Relaxed point defects in Ag3Al2V3O12 (Ia-3d)

Each is one defect in a periodic cell, named by the atoms that it adds and removes. Nearby atoms may have rearranged, and its site needn't be the most stable one. Unless it was free, the lattice is the bulk crystal's, which may come from another functional.

Al in place of one Ag atom (Ag11Al9O48V12, charge +1, atomic moments summing to 0.9 μB), loosely relaxed in r2SCAN:
80
Lattice="6.1281 6.1281 -6.1281 6.1281 6.1281 6.1281 6.1281 -6.1281 -6.1281" pbc="T T T"
O 11.785 0.573 -10.584
O 9.869 -1.28 -9.649
V 10.896 0.028 -9.246
Al 9.206 3.022 -9.195
O 9.817 1.249 -8.688
O 13.522 2.263 -8.661
V 12.243 3.02 -7.649
O 8.691 3.506 -7.435
O 7.936 -0.512 -6.695
O 11.725 1.752 -6.617
O 12.806 4.297 -6.65
V 9.213 -1.556 -6.187
Al 6.167 0.027 -6.137
V 9.161 4.586 -6.149
Ag 15.334 4.629 -6.147
Al 12.244 6.064 -6.12
Ag 9.22 1.543 -6.024
O 10.557 -0.527 -5.804
O 6.681 1.78 -5.674
O 7.859 5.63 -5.707
O 14.013 6.594 -5.587
O 8.666 -2.571 -4.879
O 14.751 2.64 -4.826
O 9.628 3.633 -4.784
V 6.07 3.055 -4.657
Ag 6.134 -3.025 -4.605
Ag 12.176 2.984 -4.557
O 6.659 -0.494 -4.377
O 11.715 5.519 -4.391
O 4.784 2.487 -3.641
O 7.301 3.531 -3.583
O 13.561 8.623 -3.586
O 8.712 1.293 -3.529
O 9.317 7.287 -3.419
V 7.668 -0.019 -3.058
Ag 10.697 0.07 -3.141
Al 15.319 3.071 -3.064
V 10.72 6.057 -3.059
Ag 13.783 6.129 -3.091
Ag 4.6 0.012 -3.023
Al 9.054 3.183 -3.009
O 4.869 -2.561 -2.578
O 8.614 -1.394 -2.564
O 13.568 3.646 -2.56
O 10.861 2.809 -2.537
O 9.157 5.029 -2.504
Al 7.947 6.463 -2.44
O 6.198 5.803 -1.997
O 6.637 0.479 -1.758
O 11.716 6.622 -1.754
Ag 12.284 9.19 -1.567
Ag 6.086 2.964 -1.529
V 12.242 3.141 -1.549
O 8.58 2.565 -1.257
O 3.639 3.522 -1.326
O 9.738 8.707 -1.272
O 4.359 -0.56 -0.559
O 10.457 0.525 -0.605
O 12.73 1.781 -0.609
O 8 6.663 -0.593
O 11.743 4.396 -0.455
Al 12.232 -0.001 -0.096
Ag 3.018 1.497 0.002
V 9.16 1.518 -0.01
Al 6.208 6.087 -0.036
Ag 9.313 4.576 0.114
V 9.268 7.751 0.063
O 11.686 10.499 0.447
O 5.569 1.703 0.53
O 6.663 4.311 0.476
O 10.506 6.682 0.567
O 9.721 2.52 1.294
V 6.129 3.011 1.514
O 6.676 6.638 1.695
O 4.799 3.479 2.524
O 8.703 4.805 2.536
Al 3.034 3.017 3.018
V 7.662 6.104 3.026
O 8.653 7.415 3.561
O 6.571 5.58 4.267

Al in place of one V atom (Ag12Al9O48V11, charge -2), relaxed in r2SCAN:
80
Lattice="6.1281 6.1281 -6.1281 6.1281 6.1281 6.1281 6.1281 -6.1281 -6.1281" pbc="T T T"
O 11.748 0.486 -10.502
O 9.702 -1.307 -9.679
V 10.726 0 -9.193
O 9.703 1.308 -8.707
O 13.516 2.539 -8.688
O 11.749 -0.487 -7.884
V 12.237 3.071 -7.665
O 8.663 3.553 -7.468
O 7.932 -0.504 -6.654
O 12.806 4.353 -6.667
O 6.658 -4.403 -6.62
O 11.696 1.8 -6.606
V 9.187 4.567 -6.153
V 9.211 -1.528 -6.122
Al 12.248 0.042 -6.11
Ag 9.173 1.539 -6.125
Ag 15.301 4.589 -6.132
Al 12.245 6.103 -6.046
O 10.496 -0.485 -5.579
O 6.677 1.775 -5.59
O 7.872 5.563 -5.647
O 14.061 6.632 -5.603
O 9.695 3.542 -4.853
O 8.643 -2.526 -4.839
O 14.791 2.575 -4.79
Ag 6.148 -3.062 -4.603
V 6.109 3.057 -4.592
Ag 12.244 3.216 -4.548
O 6.641 -0.497 -4.381
O 11.811 5.593 -4.37
O 12.751 0.565 -4.335
O 8.678 1.316 -3.561
O 7.388 3.59 -3.57
O 9.638 7.432 -3.6
O 4.824 2.513 -3.55
Ag 4.622 0 -3.066
V 7.66 0 -3.065
Ag 10.699 0.002 -3.066
Ag 7.722 6.129 -3.063
Al 10.724 6.128 -3.065
Ag 13.725 6.127 -3.065
Al 9.204 9.109 -3.089
Al 3.073 3.045 -3.022
Al 9.203 3.147 -3.04
O 4.824 -2.512 -2.58
O 8.679 -1.316 -2.569
O 2.567 1.269 -2.502
O 10.967 2.523 -2.528
O 13.578 3.547 -2.5
O 9.637 4.824 -2.53
O 11.811 6.663 -1.76
O 6.641 0.497 -1.748
Ag 12.245 9.039 -1.581
V 12.262 3.04 -1.504
Ag 6.149 3.063 -1.526
O 8.643 2.526 -1.291
O 3.624 3.54 -1.265
O 9.695 8.715 -1.276
O 10.496 0.485 -0.552
O 4.354 -0.537 -0.543
O 11.754 4.339 -0.48
O 7.872 6.693 -0.482
Ag 9.204 4.642 -0.153
Al 12.245 6.152 -0.083
V 9.211 1.527 -0.008
V 9.187 7.689 0.023
Al 12.247 12.213 -0.02
Ag 3.076 1.485 0.151
O 5.627 1.789 0.478
O 6.658 4.403 0.492
O 10.482 6.665 0.541
O 11.696 10.456 0.476
O 9.752 2.588 1.263
V 6.134 3.087 1.503
O 7.45 2.58 2.499
O 4.839 3.606 2.527
O 8.695 4.859 2.5
Al 9.201 3.083 3.021
V 7.659 6.128 3.063
O 6.623 5.564 4.332

Al in place of one V atom (Ag12Al9O48V11, charge -1, atomic moments summing to 0.9 μB), relaxed in r2SCAN:
80
Lattice="6.1281 6.1281 -6.1281 6.1281 6.1281 6.1281 6.1281 -6.1281 -6.1281" pbc="T T T"
O 11.786 0.501 -10.474
V 10.731 0 -9.193
O 9.677 1.281 -8.695
O 13.508 2.52 -8.702
V 12.24 3.057 -7.661
O 8.666 3.554 -7.448
O 7.939 -0.491 -6.672
O 12.812 4.334 -6.652
O 6.654 -4.382 -6.623
O 11.696 1.777 -6.618
O 10.5 5.589 -6.628
Ag 15.319 4.583 -6.161
V 9.208 -1.532 -6.135
Al 12.254 0.021 -6.114
Ag 9.191 1.545 -6.097
V 9.188 4.572 -6.138
Al 12.267 6.089 -6.05
O 10.499 -0.503 -5.594
O 6.685 1.794 -5.605
O 7.879 5.582 -5.641
O 14.067 6.619 -5.586
O 8.637 -2.539 -4.857
O 14.795 2.573 -4.809
O 9.69 3.563 -4.825
Ag 6.129 -3.031 -4.611
V 6.112 3.071 -4.597
Ag 12.239 3.151 -4.566
O 6.642 -0.485 -4.388
O 12.749 0.553 -4.339
O 11.852 5.575 -4.332
O 8.675 1.322 -3.551
O 4.823 2.527 -3.566
O 7.381 3.608 -3.556
O 15.805 4.846 -3.562
O 9.588 7.393 -3.615
Ag 4.619 -0.001 -3.066
V 7.658 0 -3.065
Ag 10.693 0.001 -3.066
Ag 7.772 6.128 -3.065
Al 10.724 6.128 -3.065
Ag 13.68 6.127 -3.064
Al 9.178 9.114 -3.102
Al 3.069 3.051 -3.043
Al 9.178 3.142 -3.028
O 4.822 -2.527 -2.563
O 8.675 -1.322 -2.579
O 2.569 1.275 -2.513
O 10.948 2.57 -2.528
O 13.573 3.556 -2.518
O 9.588 4.863 -2.514
O 5.658 5.627 -1.783
O 11.852 6.682 -1.797
O 6.642 0.485 -1.743
Ag 12.239 9.105 -1.564
Ag 6.131 3.032 -1.518
V 12.26 3.057 -1.511
O 8.637 2.539 -1.273
O 3.626 3.552 -1.286
O 9.69 8.694 -1.304
O 10.499 0.502 -0.536
O 11.757 4.369 -0.503
O 7.879 6.674 -0.488
Ag 9.21 4.625 -0.087
Al 12.267 6.167 -0.079
V 9.208 1.531 0.006
V 9.189 7.684 0.008
Al 12.254 12.235 -0.015
Ag 3.083 1.503 0.085
O 5.629 1.759 0.501
O 6.655 4.382 0.495
O 10.501 6.668 0.499
O 11.696 10.479 0.488
O 9.753 2.576 1.285
V 6.132 3.07 1.51
O 7.444 2.57 2.517
O 4.82 3.558 2.527
O 8.696 4.853 2.512
Al 9.196 3.076 3.041
V 7.659 6.128 3.063
O 6.62 5.575 4.337

V in place of one O atom (Ag12Al8O47V13, charge +1, atomic moments summing to 3.6 μB), loosely relaxed in r2SCAN:
80
Lattice="6.1281 6.1281 -6.1281 6.1281 6.1281 6.1281 6.1281 -6.1281 -6.1281" pbc="T T T"
Al 9.136 3.08 -9.097
Al 15.321 3.078 -9.109
V 10.399 -0.122 -8.926
O 10.933 3.589 -8.576
O 9.572 1.337 -8.535
O 13.568 2.634 -8.534
O 9.566 -2.455 -7.512
V 12.24 3.074 -7.543
O 8.574 3.59 -7.379
O 6.845 -4.357 -6.656
O 7.842 -0.458 -6.61
O 11.71 1.717 -6.603
O 10.563 5.557 -6.597
O 12.83 4.337 -6.501
Ag 15.403 4.612 -6.203
V 9.128 -1.521 -6.12
V 9.238 4.554 -6.108
Ag 9.15 1.527 -6.034
Al 12.336 6.064 -6.023
O 8.004 5.759 -5.678
O 10.461 -0.558 -5.584
O 6.566 1.775 -5.567
O 5.67 4.474 -5.524
O 14.069 6.609 -5.523
O 8.625 -2.688 -4.861
O 14.716 2.535 -4.93
O 9.716 3.508 -4.79
Ag 12.148 2.997 -4.582
Ag 5.871 -3.232 -4.52
V 6.094 3.091 -4.545
O 12.741 0.49 -4.396
O 6.639 -0.557 -4.318
O 11.691 5.598 -4.282
O 15.62 4.844 -3.734
O 8.636 1.284 -3.552
O 4.75 2.611 -3.558
O 9.483 7.387 -3.647
O 7.417 3.558 -3.543
O 13.503 8.687 -3.487
Ag 6.767 6.568 -3.341
Ag 4.62 -0.159 -3.181
Al 15.184 3.116 -3.212
Ag 10.7 0.037 -3.136
V 7.643 -0.018 -3.012
Al 9.182 3.041 -3.03
V 10.615 6.117 -3.039
Ag 13.7 6.157 -2.968
O 13.448 3.638 -2.641
O 8.732 -1.284 -2.516
O 10.927 2.449 -2.505
O 9.656 4.806 -2.521
O 6.632 0.494 -1.697
O 5.62 5.509 -1.736
O 11.636 6.62 -1.726
Ag 6.318 3.148 -1.524
V 12.242 3.054 -1.542
Ag 12.233 9.126 -1.454
O 9.779 8.64 -1.291
O 8.694 2.512 -1.234
Ag 4.03 1.563 -0.995
O 7.885 6.583 -0.558
O 11.743 4.297 -0.433
O 10.614 0.585 -0.281
Ag 9.159 4.575 -0.055
Al 6.121 6.082 -0.015
Al 12.203 6.104 0.042
V 9.168 7.604 -0.028
V 9.21 1.535 0.105
O 6.643 4.322 0.539
O 5.654 1.709 0.582
O 10.442 6.584 0.59
V 2.11 1.531 0.901
O 9.666 2.573 1.413
V 6.11 3.053 1.586
O 4.787 3.549 2.576
O 8.692 4.837 2.554
V 7.63 6.114 3.018
O 8.606 7.469 3.48
O 6.583 5.565 4.299
Al 6.201 6.082 5.999

V in place of one O atom (Ag12Al8O47V13, charge +3, atomic moments summing to 1.9 μB), loosely relaxed in r2SCAN:
80
Lattice="6.1281 6.1281 -6.1281 6.1281 6.1281 6.1281 6.1281 -6.1281 -6.1281" pbc="T T T"
Al 9.12 3.033 -9.062
V 10.47 -0.026 -9
O 13.503 2.449 -9.001
O 10.922 3.525 -8.593
O 9.562 1.311 -8.39
V 12.312 2.986 -7.735
O 9.584 -2.504 -7.476
O 8.588 3.674 -7.345
O 7.865 -0.436 -6.67
O 11.804 1.705 -6.714
O 12.844 4.255 -6.69
O 10.533 5.528 -6.598
O 6.675 -4.341 -6.421
Ag 15.424 4.556 -6.169
V 9.126 -1.496 -6.149
V 9.175 4.629 -6.052
Al 12.337 5.995 -6.08
Ag 9.244 1.55 -5.979
O 10.46 -0.535 -5.598
O 6.593 1.896 -5.648
O 14.064 6.518 -5.575
O 7.916 5.866 -5.536
O 5.671 4.582 -5.418
O 8.62 -2.65 -4.897
O 14.706 2.524 -4.887
O 9.659 3.58 -4.782
Ag 5.579 -2.524 -4.596
Ag 12.138 2.982 -4.635
V 6.098 3.131 -4.54
O 6.658 -0.415 -4.396
O 11.724 5.491 -4.325
O 15.666 4.861 -3.651
O 9.568 7.383 -3.689
O 4.763 2.597 -3.583
O 8.69 1.315 -3.508
O 7.414 3.542 -3.48
O 13.527 8.672 -3.501
Ag 10.704 0.041 -3.16
Al 15.218 3.098 -3.165
Ag 4.604 0.025 -3.139
V 10.675 6.115 -3.091
Al 9.214 -3.016 -3.037
V 7.648 0.019 -3.036
Al 9.192 3.054 -2.964
Ag 13.717 6.133 -3.038
Ag 7.417 5.862 -2.907
O 8.657 -1.308 -2.562
O 13.47 3.567 -2.582
O 10.961 2.513 -2.5
O 9.647 4.853 -2.518
O 5.545 5.505 -1.761
O 11.677 6.719 -1.809
O 6.609 0.494 -1.728
Ag 6.178 2.97 -1.497
V 12.254 3.059 -1.498
Ag 12.177 9.201 -1.49
O 9.621 8.66 -1.326
O 8.727 2.554 -1.153
Ag 3.776 1.536 -0.684
O 11.752 4.413 -0.57
O 7.885 6.547 -0.562
O 10.571 0.494 -0.424
Al 6.112 6.053 -0.008
Al 12.24 6.244 -0.049
V 9.141 7.616 -0.023
V 9.221 1.452 0.098
Ag 9.165 4.547 0.052
O 6.63 4.291 0.502
O 10.469 6.637 0.516
O 5.674 1.653 0.608
V 1.778 1.623 1.315
O 9.745 2.322 1.503
V 6.122 3.025 1.57
O 6.632 6.61 1.721
O 8.745 4.796 2.511
O 4.809 3.565 2.572
V 7.68 6.086 2.98
O 8.619 7.433 3.524
O 6.635 5.545 4.266
Al 6.183 6.081 5.902

V in place of one O atom (Ag12Al8O47V13, charge +5, atomic moments summing to 1.8 μB), loosely relaxed in r2SCAN:
80
Lattice="6.1281 6.1281 -6.1281 6.1281 6.1281 6.1281 6.1281 -6.1281 -6.1281" pbc="T T T"
V 10.236 0.244 -9.205
O 13.427 2.328 -9.067
Al 9.001 3.166 -8.8
O 10.824 3.407 -8.63
O 9.278 1.362 -8.294
O 11.551 -0.21 -8.199
V 12.26 2.915 -7.776
O 9.673 -2.44 -7.505
O 8.454 3.712 -7.174
O 12.793 4.223 -6.821
O 7.855 -0.482 -6.646
O 11.733 1.776 -6.616
O 10.495 5.523 -6.596
O 6.575 -4.356 -6.312
V 9.142 -1.503 -6.177
Al 12.197 -0.001 -6.182
Ag 15.489 4.439 -6.144
Al 12.337 5.954 -6.138
Ag 9.175 1.557 -5.86
V 9.152 4.692 -5.943
O 10.454 -0.504 -5.675
O 6.543 1.947 -5.656
O 14.125 6.372 -5.697
O 5.676 4.664 -5.359
O 7.906 5.966 -5.434
O 8.704 -2.758 -4.92
O 14.663 2.559 -4.87
O 9.671 3.619 -4.725
Ag 5.297 -2.423 -4.569
Ag 12.173 3.003 -4.592
O 16.556 7.434 -4.557
V 6.103 3.186 -4.522
O 6.661 -0.375 -4.405
O 11.714 5.485 -4.354
O 9.585 7.399 -3.708
O 4.738 2.68 -3.609
O 15.55 4.946 -3.603
O 8.72 1.314 -3.399
O 7.444 3.52 -3.44
Ag 10.729 0.025 -3.256
Ag 4.614 0.161 -3.132
Al 15.204 3.153 -3.149
V 10.69 6.126 -3.093
Ag 13.597 6.154 -3.085
V 7.661 -0.012 -3.039
Al 9.225 3.043 -2.895
O 8.663 -1.373 -2.657
Ag 7.524 5.752 -2.742
O 10.998 2.557 -2.484
O 13.474 3.593 -2.452
O 9.687 4.862 -2.481
O 11.674 6.728 -1.798
O 6.598 0.474 -1.748
Ag 6.16 2.959 -1.557
Ag 12.152 9.214 -1.515
V 12.232 3.079 -1.422
O 9.613 8.648 -1.365
O 8.921 2.533 -0.935
O 10.538 0.284 -0.84
Ag 3.778 1.568 -0.635
O 7.84 6.602 -0.566
O 11.712 4.425 -0.484
Al 12.217 6.265 -0.025
V 9.113 7.653 -0.023
V 9.378 1.185 0.063
Ag 9.083 4.509 0.173
O 6.568 4.331 0.303
O 10.415 6.648 0.512
O 5.754 1.628 0.578
V 1.687 1.666 1.406
V 6.243 3.038 1.436
O 6.633 6.568 1.721
O 7.684 2.603 2.302
O 4.985 3.518 2.549
O 8.799 4.848 2.607
Al 3.228 3.104 3.038
V 7.709 6.153 2.997
O 8.623 7.513 3.562
O 6.735 5.559 4.289
Al 6.165 6.084 5.876

V in place of one O atom (Ag12Al8O47V13, charge +7), loosely relaxed in r2SCAN:
80
Lattice="6.1281 6.1281 -6.1281 6.1281 6.1281 6.1281 6.1281 -6.1281 -6.1281" pbc="T T T"
O 13.148 1.939 -9.497
V 10.201 0.334 -9.173
Al 9.047 3.157 -8.802
O 10.89 3.158 -8.568
O 9.102 1.34 -8.3
O 11.509 0.031 -8.075
O 9.748 -2.445 -7.49
V 12.187 2.61 -7.514
O 8.476 3.695 -7.159
O 12.749 4.034 -6.797
O 7.849 -0.523 -6.62
O 10.529 5.489 -6.611
O 11.319 1.84 -6.263
O 6.681 -4.342 -6.202
V 9.146 -1.523 -6.186
Ag 15.592 4.469 -6.193
Al 12.363 5.881 -6.163
Al 12.087 0.053 -6.129
Ag 8.992 1.546 -5.863
V 9.184 4.675 -5.934
O 6.459 1.923 -5.701
O 14.135 6.29 -5.704
O 10.418 -0.571 -5.554
O 5.708 4.663 -5.357
O 7.941 5.986 -5.354
O 8.687 -2.857 -4.935
O 14.693 2.702 -4.868
O 9.677 3.636 -4.698
Ag 5.31 -2.401 -4.455
Ag 12.271 3.043 -4.46
V 6.101 3.173 -4.538
O 16.495 7.485 -4.544
O 6.589 -0.348 -4.432
O 11.697 5.485 -4.366
O 9.566 7.441 -3.759
O 4.752 2.671 -3.61
O 7.458 3.47 -3.461
O 15.627 4.982 -3.539
O 8.738 1.266 -3.397
Ag 10.797 0.109 -3.216
Ag 4.619 0.188 -3.184
Ag 13.572 6.094 -3.155
V 7.663 -0.065 -3.088
Al 15.248 3.196 -3.128
V 10.69 6.109 -3.099
Al 9.227 3.006 -2.884
O 8.657 -1.454 -2.78
O 9.668 4.877 -2.478
Ag 7.464 5.571 -2.549
O 11.013 2.577 -2.426
O 13.501 3.626 -2.353
O 6.642 0.337 -1.759
O 11.665 6.708 -1.81
Ag 6.209 2.886 -1.571
Ag 12.266 9.204 -1.567
V 12.247 3.09 -1.356
O 9.655 8.718 -1.446
O 8.886 2.53 -0.927
O 10.581 0.35 -0.804
O 7.465 7.196 -0.773
Ag 3.841 1.525 -0.7
O 11.675 4.417 -0.42
V 9.005 7.83 -0.094
Al 12.158 6.257 -0.041
V 9.345 1.188 0.077
Ag 9.098 4.596 0.114
O 6.642 4.424 0.196
O 10.175 6.656 0.374
O 5.826 1.637 0.507
V 6.373 3.069 1.302
V 1.803 1.63 1.403
O 6.741 6.552 1.69
O 7.825 2.657 2.126
O 5.154 3.53 2.483
O 8.886 4.864 2.696
Al 3.465 3.176 2.962
V 7.767 6.166 3.019
O 8.637 7.565 3.552
O 6.779 5.616 4.323
Al 6.18 6.103 5.916

V in place of one O atom (Ag12Al8O47V13, charge +2, atomic moments summing to 4.5 μB), loosely relaxed in r2SCAN:
80
Lattice="6.1281 6.1281 -6.1281 6.1281 6.1281 6.1281 6.1281 -6.1281 -6.1281" pbc="T T T"
Al 9.139 2.941 -9.078
Al 15.309 3.081 -9.141
O 13.514 2.482 -8.811
O 10.896 3.484 -8.58
V 10.208 -0.435 -8.54
O 9.549 1.201 -8.505
V 12.274 2.987 -7.664
O 9.634 -2.138 -7.601
O 8.579 3.588 -7.366
O 12.814 4.292 -6.66
O 7.784 -0.343 -6.625
O 11.785 1.7 -6.634
O 10.511 5.544 -6.637
O 6.683 -4.382 -6.496
Ag 15.407 4.589 -6.194
V 9.196 4.583 -6.105
Al 12.307 6.023 -6.091
V 9.083 -1.357 -6.044
Ag 9.192 1.552 -6.023
O 6.534 1.895 -5.601
O 7.935 5.81 -5.647
O 14.034 6.576 -5.593
O 10.515 -0.469 -5.541
O 5.671 4.58 -5.455
O 8.64 -2.744 -4.931
O 14.67 2.512 -4.904
O 9.689 3.57 -4.791
Ag 12.15 2.998 -4.616
Ag 5.801 -2.74 -4.539
V 6.085 3.164 -4.526
O 6.618 -0.45 -4.36
O 11.708 5.523 -4.338
O 15.587 4.848 -3.799
O 9.548 7.369 -3.655
O 4.753 2.645 -3.554
O 8.651 1.312 -3.536
O 7.43 3.593 -3.509
O 13.505 8.65 -3.507
Al 15.187 3.135 -3.225
Ag 4.589 -0.088 -3.117
Ag 10.706 0.045 -3.143
V 10.668 6.106 -3.073
Ag 13.662 6.112 -3.091
V 7.623 0.022 -3.028
Al 9.189 3.051 -3.003
Ag 7.458 6.011 -2.969
O 8.652 -1.306 -2.599
O 13.458 3.567 -2.554
O 10.949 2.491 -2.52
O 9.668 4.824 -2.508
O 11.632 6.704 -1.772
O 6.588 0.521 -1.725
O 5.71 5.493 -1.746
Ag 6.32 3.045 -1.491
V 12.223 3.047 -1.494
Ag 12.198 9.179 -1.489
O 9.68 8.68 -1.303
O 8.727 2.528 -1.2
Ag 3.921 1.727 -0.852
O 7.92 6.553 -0.561
O 11.722 4.375 -0.512
O 10.567 0.506 -0.422
Al 6.151 6.065 0.004
Al 12.192 6.223 -0.007
V 9.158 7.623 -0.021
V 9.217 1.474 0.094
Ag 9.197 4.538 0.066
O 6.65 4.3 0.549
O 5.621 1.679 0.583
O 10.451 6.627 0.573
V 1.966 1.55 1.08
O 9.722 2.436 1.439
V 6.101 3.03 1.582
O 6.706 6.613 1.733
O 4.782 3.551 2.577
O 8.738 4.782 2.55
V 7.722 6.101 3.003
O 8.661 7.478 3.55
O 6.618 5.532 4.232
Al 6.169 6.06 5.866

V in place of one O atom (Ag12Al8O47V13, charge +4, atomic moments summing to 2.7 μB), loosely relaxed in r2SCAN:
80
Lattice="6.1281 6.1281 -6.1281 6.1281 6.1281 6.1281 6.1281 -6.1281 -6.1281" pbc="T T T"
O 11.036 0.865 -10.789
V 10.431 0.137 -9.269
O 13.461 2.399 -9.059
Al 9.021 3.213 -8.82
O 10.856 3.557 -8.66
O 9.48 1.409 -8.564
O 11.602 -0.355 -8.107
V 12.265 2.995 -7.794
O 9.656 -2.428 -7.496
O 8.468 3.673 -7.175
O 12.783 4.256 -6.762
O 7.845 -0.466 -6.651
O 11.754 1.783 -6.709
O 10.443 5.545 -6.527
O 6.664 -4.278 -6.379
V 9.14 -1.481 -6.173
Al 12.187 -0.004 -6.174
Ag 15.421 4.533 -6.2
Al 12.354 5.997 -6.076
Ag 9.163 1.573 -5.94
V 9.084 4.71 -5.922
O 10.435 -0.459 -5.659
O 6.577 1.851 -5.633
O 14.108 6.464 -5.575
O 5.672 4.496 -5.477
O 7.834 5.968 -5.347
O 8.713 -2.729 -4.915
O 14.666 2.56 -4.883
V 7.813 -4.435 -4.741
Ag 5.188 -2.74 -4.697
O 9.65 3.639 -4.724
Ag 12.135 2.993 -4.62
V 6.101 3.108 -4.536
O 6.621 -0.463 -4.371
O 12.707 0.46 -4.374
O 11.739 5.497 -4.325
O 15.63 4.904 -3.651
O 9.569 7.409 -3.702
O 4.742 2.616 -3.587
O 8.676 1.303 -3.455
O 7.426 3.529 -3.473
Ag 10.712 0.022 -3.21
Al 15.216 3.156 -3.172
Ag 4.607 0.086 -3.141
V 10.692 6.139 -3.09
V 7.628 -0.012 -3.034
Ag 13.678 6.218 -3.025
Al 9.203 3.038 -2.902
Ag 7.559 5.777 -2.745
O 8.634 -1.361 -2.622
O 11.007 2.575 -2.515
O 13.482 3.664 -2.517
O 9.699 4.869 -2.493
O 11.674 6.724 -1.793
O 6.599 0.481 -1.707
Ag 6.193 2.963 -1.548
V 12.257 3.113 -1.479
Ag 12.134 9.252 -1.487
O 9.593 8.64 -1.338
O 8.846 2.579 -1.062
O 10.505 0.327 -0.904
Ag 3.787 1.569 -0.687
O 11.708 4.422 -0.5
O 7.84 6.556 -0.526
Al 12.122 0.039 -0.091
V 9.339 1.288 0.045
Al 12.202 6.216 0
V 9.107 7.631 -0.006
Ag 9.037 4.451 0.215
O 6.526 4.332 0.353
O 10.408 6.623 0.521
O 5.703 1.651 0.611
V 6.194 3.053 1.487
O 7.637 2.641 2.359
O 4.935 3.536 2.592
O 8.747 4.891 2.633
Al 3.174 3.104 3.071
V 7.645 6.186 3.063
O 8.589 7.552 3.562
O 6.754 5.661 4.424

V in place of one O atom (Ag12Al8O47V13, charge +6, atomic moments summing to 0.9 μB), loosely relaxed in r2SCAN:
80
Lattice="6.1281 6.1281 -6.1281 6.1281 6.1281 6.1281 6.1281 -6.1281 -6.1281" pbc="T T T"
O 13.151 2.04 -9.377
V 10.194 0.317 -9.166
Al 9.038 3.154 -8.804
O 10.87 3.2 -8.555
O 9.11 1.345 -8.292
O 11.509 -0.004 -8.087
V 12.201 2.634 -7.56
O 9.717 -2.453 -7.497
O 8.457 3.702 -7.171
O 12.769 4.043 -6.817
O 7.847 -0.524 -6.606
O 10.527 5.482 -6.608
O 11.353 1.828 -6.304
O 6.643 -4.332 -6.232
V 9.145 -1.536 -6.173
Ag 15.596 4.466 -6.215
Al 12.353 5.879 -6.156
Al 12.094 0.05 -6.148
Ag 9.023 1.539 -5.852
V 9.166 4.679 -5.938
O 6.472 1.912 -5.675
O 14.126 6.291 -5.693
O 10.433 -0.58 -5.571
O 5.702 4.652 -5.377
O 7.931 5.964 -5.404
O 8.762 -2.825 -4.915
O 14.695 2.698 -4.879
O 9.654 3.628 -4.702
Ag 5.294 -2.418 -4.472
Ag 12.251 3.027 -4.477
V 6.099 3.176 -4.534
O 16.521 7.465 -4.518
O 6.593 -0.371 -4.412
O 11.7 5.483 -4.369
O 9.611 7.443 -3.733
O 4.743 2.677 -3.612
O 15.612 4.974 -3.552
O 8.713 1.283 -3.398
O 7.441 3.488 -3.441
Ag 10.793 0.125 -3.208
Ag 4.615 0.18 -3.165
V 7.673 -0.07 -3.076
Al 15.231 3.19 -3.13
V 10.692 6.114 -3.096
Ag 13.569 6.087 -3.132
Al 9.216 3.018 -2.885
O 8.711 -1.424 -2.76
Ag 7.476 5.615 -2.597
O 9.671 4.875 -2.476
O 10.99 2.566 -2.418
O 13.48 3.613 -2.386
O 6.643 0.333 -1.75
O 11.672 6.706 -1.801
Ag 6.16 2.855 -1.576
Ag 12.268 9.198 -1.552
O 9.669 8.725 -1.456
V 12.238 3.083 -1.36
O 8.871 2.525 -0.915
O 10.56 0.354 -0.774
O 7.498 7.17 -0.768
Ag 3.787 1.519 -0.654
O 11.673 4.42 -0.43
V 9.021 7.83 -0.105
Al 12.172 6.245 -0.032
V 9.331 1.196 0.104
Ag 9.102 4.61 0.099
O 6.657 4.42 0.176
O 10.196 6.661 0.382
O 5.829 1.644 0.508
V 6.4 3.069 1.291
V 1.75 1.639 1.479
O 6.734 6.551 1.674
O 7.88 2.629 2.07
O 5.213 3.535 2.495
O 8.858 4.858 2.691
Al 3.494 3.178 2.928
V 7.749 6.165 3.009
O 8.635 7.553 3.534
O 6.739 5.626 4.299
Al 6.195 6.114 5.913
